Relaxed point defects in LiAl2VN4 (I-42m)

Each is one defect in a periodic cell, named by the atoms that it adds and removes. Nearby atoms may have rearranged, and its site needn't be the most stable one. Unless it was free, the lattice is the bulk crystal's, which may come from another functional.

C in place of one N atom (Al20CLi10N39V10, charge +3), loosely relaxed in r2SCAN:
80
Lattice="-4.4712 0 8.4998 -8.9423 4.4712 0 -6.7067 -6.7067 -4.2499" pbc="T T T"
N -7.909 -5.449 -3.228
N -9.964 -3.446 -3.171
Al -6.866 -4.271 -2.304
Al -13.352 -2.364 -2.274
Al -11.172 -4.472 -2.135
Al -8.97 -2.211 -2.133
Al -11.173 0.018 -2.131
C -15.327 -2.082 -1.159
N -10.112 -5.676 -1.119
N -12.225 -3.267 -1.116
N -7.757 -3.244 -1.087
N -10.187 -1.217 -1.106
N -5.685 -1.212 -1.1
N -12.187 1.243 -1.11
V -6.653 2.164 -0.059
Li -8.95 -4.449 0.024
V -11.201 -2.228 -0.016
V -6.698 -2.23 -0.003
Li -8.925 -0.04 -0.039
Li -4.464 -0.046 0.007
V -11.152 2.242 -0.031
Li -13.333 0.105 0.065
V -16.1 -2.629 0.544
N -7.693 3.221 0.941
N -5.686 -3.26 1.09
N -10.174 -3.22 1.089
N -12.23 -1.203 1.063
N -7.699 -1.222 1.098
N -3.214 -1.226 1.106
N -10.153 1.2 1.061
N -5.653 1.192 1.084
N -14.621 -3.282 1.202
N -16.728 -1.166 1.236
Al -8.823 2.129 1.926
Al -2.293 0.106 1.972
Al -11.185 -4.435 2.111
Al -8.94 -2.219 2.118
Al -4.456 -2.237 2.118
Al -11.179 -0.006 2.097
Al -6.666 -0.014 2.122
Al -13.409 -2.183 2.15
Al -15.638 0.048 2.183
Al -17.991 -2.22 2.304
N -9.573 3.743 2.875
N -16.834 -3.458 3.144
N -12.398 -3.42 3.141
N -9.946 -0.986 3.138
N -12.399 0.997 3.121
N -7.897 1.043 3.113
N -10.014 -5.428 3.215
N -7.94 -3.425 3.19
N -14.443 -1.002 3.178
N -5.44 -1.008 3.164
V -13.428 -4.427 4.204
Li -11.167 -2.184 4.217
V -13.412 0 4.249
V -8.924 0.03 4.213
V -4.417 0.01 4.235
V -8.954 -4.432 4.274
Li -15.636 -2.215 4.251
Li -6.691 -2.213 4.257
Li -11.354 2.038 4.324
Li -6.698 2.229 4.258
N -12.392 -1.026 5.334
N -7.926 -0.979 5.32
N -14.422 1.027 5.336
N -5.437 1.009 5.329
N -9.948 1.082 5.314
N -12.288 3.461 5.337
N -9.96 -3.411 5.383
N -16.905 -1.005 5.376
Al -11.163 -0.022 6.343
Al -6.666 -0.011 6.341
Al -8.924 -2.191 6.375
Al -13.384 2.224 6.355
Al -8.922 2.116 6.491
N -5.657 -1.227 7.376
N -12.171 1.189 7.361
N -7.681 1.156 7.425
Li -4.497 0.009 8.479
